Relaxed structures: HgPo

In HgPo, one Hg atom in 12 was replaced by Al, Cu or Ga. All runs used one cell of 24 atoms, in which the atoms and the lattice relaxed.

HgPo (P3121), relaxed in r2SCAN (our DFT code):
{"group": "P3_121", "cell": {"a": 4.768, "c": 10.604}, "sites": [["Hg", "3b", 0, 0.32, "1/6"], ["Po", "3a", 0, 0.4748, "2/3"]]}

HgPo (P3121), relaxed in LDA (CP2K):
{"group": "P3_121", "cell": {"a": 4.475, "c": 10.423}, "sites": [["Hg", "3b", 0, 0.6609, "1/6"], ["Po", "3a", 0, 0.5855, "2/3"]]}

Al substituting for Hg in HgPo (P3121), 1 in 12, relaxed in r2SCAN (our DFT code):
24
Lattice="9.5986 0 0 -4.7993 8.0425 0.0336 0 0.045 10.6918" pbc="T T T"
Hg 4.054 6.837 0.087
Po 1.296 5.881 1.736
Po 8.397 1.926 1.795
Po 3.566 1.726 1.935
Po 5.958 6.056 1.996
Hg -0.93 4.228 3.37
Al 2.083 0.015 3.564
Hg 6.307 0.015 3.564
Hg 3.869 3.845 3.792
Po 1.158 2.017 5.166
Po -1.233 6.347 5.227
Po 6.095 2.192 5.425
Po 3.598 6.146 5.366
Hg 8.853 1.236 7.075
Hg 4.062 1.349 7.187
Hg 1.633 5.331 7.174
Hg -3.019 5.189 7.317
Po -0.287 4.062 8.777
Po 2.249 0.038 8.91
Po 7.093 0.038 8.91
Po 4.512 4.056 9.076
Hg 1.78 2.928 10.536
Hg 6.432 2.786 10.68
Hg -0.737 6.768 10.666

Al substituting for Hg in HgPo (P3121), 1 in 12, relaxed in PBEsol (our DFT code):
24
Lattice="9.0968 0 0 -4.5484 7.7949 0.0082 0 0.0107 10.4966" pbc="T T T"
Hg 3.785 6.558 0.052
Po 1.315 5.508 1.705
Po 3.555 1.583 1.787
Po 8.082 1.707 1.774
Po -3.301 5.718 1.889
Al 2.02 0.004 3.499
Hg 5.982 0.004 3.499
Hg 3.787 3.832 3.535
Hg -0.761 3.97 3.471
Po 1.247 2.084 5.117
Po 3.534 6.095 5.232
Po -0.993 6.219 5.219
Po 5.863 2.294 5.301
Hg 8.333 1.244 6.954
Hg 3.768 1.377 7.017
Hg 5.993 5.171 7.023
Hg 1.608 5.173 7.086
Po -0.426 3.906 8.6
Po 1.94 0.009 8.747
Po 6.501 0.009 8.747
Po 4.122 3.907 8.902
Hg 6.156 2.639 10.417
Hg 1.445 2.641 10.48
Hg -0.781 6.435 10.486

Al substituting for Hg in HgPo (P3121), 1 in 12, relaxed in HSE06 (our DFT code):
24
Lattice="9.7805 0 0 -4.8902 8.0732 0.0788 0 0.1056 10.6321" pbc="T T T"
Hg 6.493 2.7 0.034
Hg 4.126 6.839 0.122
Po 8.508 1.956 1.803
Po 1.291 5.963 1.793
Po 3.559 1.788 1.968
Po 6.037 6.116 2.031
Hg -0.973 4.295 3.301
Al 2.074 0.035 3.544
Hg 6.506 0.035 3.544
Hg 3.917 3.849 3.866
Po 1.147 2.027 5.136
Po -1.331 6.356 5.199
Po 6.181 2.18 5.373
Po 3.618 6.188 5.364
Hg 9.017 1.304 7.045
Hg 4.177 1.347 7.131
Hg 1.603 5.444 7.133
Hg -2.949 5.303 7.473
Po -0.249 4.145 8.778
Po 2.359 0.088 8.86
Po 7.264 0.088 8.86
Po 4.641 4.104 9.021
Hg 1.941 2.946 10.326
Hg -0.713 6.902 10.667

Al substituting for Hg in HgPo (P3121), 1 in 12, relaxed in LDA (CP2K):
24
Lattice="8.9402 0 0 -4.4701 7.6723 -0.0045 0 -0.0068 10.4602" pbc="T T T"
Hg 3.708 6.466 0.038
Po 7.977 1.632 1.738
Po 1.333 5.344 1.7
Po 3.546 1.482 1.778
Po -3.205 5.562 1.859
Al 1.968 -0.002 3.487
Hg 5.932 -0.002 3.487
Hg 3.724 3.781 3.491
Hg -0.746 3.887 3.478
Po 1.265 2.105 5.11
Po 3.506 6.036 5.231
Po -0.924 6.186 5.191
Po 5.803 2.324 5.269
Hg 8.179 1.202 6.931
Hg 3.701 1.348 6.99
Hg 1.547 5.076 7.048
Hg 5.913 5.087 6.988
Po -0.489 3.815 8.581
Po 1.82 -0.006 8.717
Po 6.291 -0.006 8.717
Po 3.981 3.846 8.848
Hg 1.443 2.574 10.442
Hg 6.017 2.585 10.381
Hg -0.769 6.313 10.439

Cu substituting for Hg in HgPo (P3121), 1 in 12, relaxed in r2SCAN (our DFT code):
24
Lattice="9.5249 0 0 -4.7625 8.0742 0.1013 0 0.1336 10.4376" pbc="T T T"
Hg 1.482 2.621 0.05
Hg 6.384 2.712 0.061
Hg -0.885 6.601 0.119
Hg 4.059 6.841 0.145
Po 8.398 1.886 1.835
Po 1.265 5.92 1.827
Po 3.501 1.788 1.867
Po -3.465 6.134 1.997
Cu 2.049 0.045 3.479
Hg 6.275 0.045 3.479
Hg 4.059 4.058 3.487
Hg -0.703 4.106 3.573
Po 1.298 2.029 5.062
Po 6.027 2.243 5.233
Po 3.636 6.278 5.225
Po -1.261 6.375 5.193
Hg -0.703 1.322 6.915
Hg 3.877 1.562 6.941
Hg 1.622 5.451 6.999
Hg 6.244 5.542 7.01
Po 2.187 0.111 8.698
Po 6.991 0.111 8.698
Po -0.212 4.153 8.691
Po 4.55 4.144 8.806

Cu substituting for Hg in HgPo (P3121), 1 in 12, relaxed in PBEsol (our DFT code):
24
Lattice="9.0876 0 0 -4.5438 7.8653 0.0691 0 0.0898 10.3277" pbc="T T T"
Hg 6.011 2.538 0.103
Hg -0.798 6.441 0.074
Hg 3.814 6.565 0.065
Po -0.962 1.704 1.784
Po 1.319 5.63 1.788
Po 3.418 1.651 1.868
Po -3.233 5.889 1.925
Cu 1.837 0.03 3.443
Hg 6.044 0.03 3.443
Hg -0.672 3.957 3.504
Hg 3.872 3.968 3.451
Po 1.311 2.036 5.029
Po -1.126 6.274 5.086
Po 5.863 2.296 5.167
Po 3.582 6.221 5.17
Hg -0.729 1.36 6.89
Hg 3.746 1.484 6.88
Hg 1.467 5.387 6.851
Hg 6.01 5.331 6.967
Po 1.964 0.075 8.606
Po 6.481 0.075 8.606
Po -0.351 4.029 8.552
Po 4.192 3.986 8.73
Hg 1.466 2.684 10.315

Ga substituting for Hg in HgPo (P3121), 1 in 12, relaxed in r2SCAN (our DFT code):
24
Lattice="9.5866 0 0 -4.7933 8.0061 0.0444 0 0.0598 10.6625" pbc="T T T"
Hg 1.443 2.606 0.029
Hg 4.072 6.791 0.1
Po 3.588 1.768 1.82
Po 8.402 1.888 1.824
Po 1.285 5.846 1.764
Po -3.579 6.004 2
Hg -0.813 4.163 3.46
Ga 2.174 0.02 3.554
Hg 6.256 0.02 3.554
Hg 3.981 3.883 3.693
Po 1.214 2.042 5.153
Po 3.609 6.158 5.329
Po -1.206 6.278 5.332
Po 6.079 2.2 5.389
Hg -0.721 1.255 7.052
Hg 6.237 5.44 7.124
Hg 4.021 1.418 7.171
Hg 1.697 5.328 7.199
Po -0.221 4.034 8.776
Po 2.22 0.05 8.885
Po 7.08 0.05 8.885
Po 4.572 4.072 9.04
Hg 6.49 2.778 10.616
Hg -0.772 6.688 10.645

Ga substituting for Hg in HgPo (P3121), 1 in 12, relaxed in PBEsol (our DFT code):
24
Lattice="9.1709 0 0 -4.5854 7.7768 0.0026 0 0.0034 10.4888" pbc="T T T"
Hg 1.401 2.57 0.03
Hg 3.812 6.559 0.091
Po 3.585 1.598 1.715
Po 1.293 5.513 1.687
Po 8.109 1.711 1.779
Po -3.327 5.701 1.897
Ga 2.118 0.001 3.496
Hg 6.043 0.001 3.496
Hg 3.863 3.813 3.511
Hg -0.722 3.966 3.484
Po 1.259 2.078 5.099
Po 3.524 6.068 5.216
Po 5.879 2.266 5.308
Po -1.001 6.181 5.28
Hg 8.397 1.22 6.904
Hg 3.776 1.395 7.032
Hg 5.987 5.209 6.966
Hg 1.596 5.161 7.06
Po -0.371 3.849 8.604
Po 1.96 0.003 8.741
Po 6.597 0.003 8.741
Po 4.214 3.933 8.88
Hg 6.182 2.621 10.424
Hg -0.809 6.387 10.452

Ga substituting for Hg in HgPo (P3121), 1 in 12, relaxed in HSE06 (our DFT code):
24
Lattice="9.6715 0 0 -4.8358 8.0801 0.0636 0 0.0864 10.5664" pbc="T T T"
Hg 4.106 6.806 0.126
Po 3.566 1.846 1.828
Po 8.472 1.915 1.818
Po 1.295 5.968 1.766
Po -3.601 6.078 2.002
Hg -0.76 4.233 3.375
Ga 2.2 0.029 3.522
Hg 6.322 0.029 3.522
Hg 4.076 3.905 3.733
Po 1.234 2.059 5.106
Po 6.13 2.17 5.341
Po 3.636 6.223 5.289
Po -1.269 6.291 5.28
Hg -0.73 1.332 6.982
Hg 4.049 1.466 7.112
Hg 6.229 5.626 7.125
Hg 1.712 5.451 7.157
Po -0.21 4.145 8.706
Po 2.261 0.072 8.805
Po 7.202 0.072 8.805
Po 4.626 4.079 8.968
Hg 1.393 2.598 10.549
Hg 6.548 2.774 10.517
Hg -0.787 6.758 10.562
